Relaxed point defects in Ag3TeI (R3)

Each is one defect in a periodic cell, named by the atoms that it adds and removes. Nearby atoms may have rearranged, and its site needn't be the most stable one. Unless it was free, the lattice is the bulk crystal's, which may come from another functional.

One interstitial H atom (Ag30HI10Te10, charge +1), loosely relaxed in r2SCAN+rVV10:
51
Lattice="3.5899 -10.3631 2.9375 7.1797 0 -8.8124 3.5899 6.2178 8.8124" pbc="T T T"
Ag 8.151 -1.4 -6.694
Ag 9.093 -6.354 -6.438
Ag 5.444 -0.183 -6.424
Te 10.758 -6.196 -4.154
Te 7.228 -0.06 -4.172
Ag 4.509 0.787 -3.706
Ag 9.184 1.939 -3.683
Ag 11.465 -8.81 -3.556
Ag 7.943 -2.7 -3.528
Ag 8.173 -5.559 -3.391
Ag 5.528 -4.292 -3.44
H 7.022 0.179 -2.404
Te 7.203 -4.122 -1.171
Te 10.684 2.066 -1.214
Ag 1.921 -2.35 -0.579
Ag 9.105 -2.209 -0.582
Ag 4.218 -0.607 -0.642
Ag 11.456 -0.543 -0.588
Ag 8.111 2.9 -0.626
Ag 5.433 -8.405 -0.514
Ag 7.874 -6.723 -0.498
Ag 4.612 -3.452 -0.514
Ag 11.733 -3.46 -0.489
I 10.789 -6.272 -0.331
I 7.134 0.069 -0.323
Te 7.176 -8.343 1.685
Te 3.642 -2.025 1.714
Te 10.733 -2.006 1.713
Te 7.144 4.107 1.726
Ag 4.606 -7.505 2.351
Ag 9.008 -6.405 2.43
Ag 4.268 -4.631 2.421
Ag 11.327 -4.624 2.399
Ag 8.156 -1.361 2.495
Ag 5.5 -0.141 2.533
Ag 7.893 1.559 2.516
I 3.574 2.083 2.579
I 10.78 2.136 2.634
I 7.174 -4.135 2.676
Te 7.212 0.01 4.739
Ag 4.609 0.759 5.343
Ag 8.138 -5.506 5.375
Ag 5.474 -4.306 5.395
Ag 7.865 -2.632 5.378
Ag 4.347 3.659 5.431
I 10.759 -2.077 5.516
I 3.606 -2.033 5.543
I 7.234 4.2 5.526
Te 7.157 -4.142 7.67
I 7.14 0.05 8.491
I 7.108 -4.098 11.545

One interstitial H atom (Ag30HI10Te10, charge -1), relaxed in r2SCAN+rVV10:
51
Lattice="3.5899 -10.3631 2.9375 7.1797 0 -8.8124 3.5899 6.2178 8.8124" pbc="T T T"
Ag 8.091 -1.295 -6.483
Ag 5.402 -0.074 -6.335
Ag 9.063 -6.457 -6.212
Te 10.846 -6.169 -4.106
Te 7.12 -0.049 -4.108
Ag 5.602 -4.398 -3.61
Ag 7.916 -2.697 -3.568
Ag 9.172 1.794 -3.566
Ag 4.534 0.734 -3.459
Ag 11.409 -8.783 -3.372
Ag 8.235 -5.628 -3.351
H 10.759 -4.01 -1.614
Te 7.069 -4.168 -1.22
Te 10.729 2.018 -1.184
Ag 9.411 -2.776 -1.063
Ag 4.468 -3.464 -0.58
Ag 11.351 -0.674 -0.643
Ag 7.903 -6.705 -0.466
Ag 1.845 -2.266 -0.52
Ag 4.34 -0.575 -0.54
Ag 5.538 -8.323 -0.434
Ag 8.125 2.727 -0.363
I 7.285 -0.155 -0.297
Ag 11.889 -3.584 -0.204
I 10.772 -6.525 0.001
Te 3.546 -2.087 1.704
Te 7.212 -8.315 1.813
Te 10.746 -2.001 1.762
Te 7.135 4.162 1.864
Ag 4.224 -4.721 2.323
Ag 8.12 -1.362 2.326
Ag 5.483 -0.167 2.343
Ag 4.598 -7.57 2.431
Ag 7.868 1.519 2.356
Ag 9.038 -6.351 2.567
Ag 11.403 -4.597 2.566
I 7.129 -4.13 2.591
I 3.566 2.121 2.619
I 10.797 2.111 2.6
Te 7.209 -0.008 4.649
Ag 7.536 -2.723 5.164
Ag 4.716 1.01 5.193
I 3.544 -1.611 5.279
Ag 8.061 -5.483 5.4
Ag 4.234 3.756 5.534
I 10.585 -2.08 5.633
I 7.227 4.105 5.612
Ag 5.101 -4.115 5.896
Te 7.305 -4.053 7.67
I 7.096 -0.004 8.498
I 7.159 -4.111 11.512

One interstitial H atom (Ag30HI10Te10, atomic moments summing to 0.7 μB), loosely relaxed in r2SCAN+rVV10:
51
Lattice="3.5899 -10.3631 2.9375 7.1797 0 -8.8124 3.5899 6.2178 8.8124" pbc="T T T"
Ag 8.186 -1.311 -6.474
Ag 5.519 -0.177 -6.434
Ag 7.919 1.54 -6.315
Ag 9.088 -6.295 -6.191
Te 7.147 -0.086 -4.129
Te 10.857 -6.203 -4.04
Ag 5.586 -4.347 -3.658
Ag 7.945 -2.688 -3.479
Ag 4.551 0.713 -3.467
Ag 9.126 1.778 -3.496
Ag 8.249 -5.575 -3.362
Te 7.018 -4.202 -1.237
Te 10.766 1.997 -1.19
H 9.948 -3.743 -0.853
Ag 11.392 -0.699 -0.707
Ag 4.422 -3.488 -0.621
Ag 4.27 -0.594 -0.617
Ag 5.476 -8.422 -0.493
Ag 7.864 -6.74 -0.477
Ag 11.684 -3.581 -0.531
Ag 1.835 -2.258 -0.538
Ag 8.952 -2.284 -0.493
Ag 8.19 2.81 -0.478
I 7.213 -0.058 -0.325
I 10.78 -6.431 -0.187
Te 3.596 -2.086 1.681
Te 7.167 -8.318 1.776
Te 10.875 -1.975 1.787
Te 7.15 4.15 1.772
Ag 4.544 -7.546 2.411
Ag 9.07 -6.403 2.445
Ag 4.302 -4.671 2.441
Ag 8.261 -1.365 2.412
Ag 5.563 -0.238 2.355
Ag 7.883 1.523 2.358
Ag 11.413 -4.615 2.463
I 7.194 -4.118 2.631
I 3.644 2.061 2.619
I 10.785 2.143 2.59
Te 7.216 -0.008 4.665
Ag 4.63 0.801 5.237
Ag 8.094 -5.481 5.339
Ag 5.453 -4.178 5.431
Ag 7.882 -2.607 5.394
I 3.594 -1.928 5.405
Ag 4.252 3.627 5.409
I 7.177 4.118 5.541
I 10.773 -2.098 5.616
Te 7.152 -4.142 7.674
I 7.099 -0.025 8.55
I 7.171 -4.122 11.466
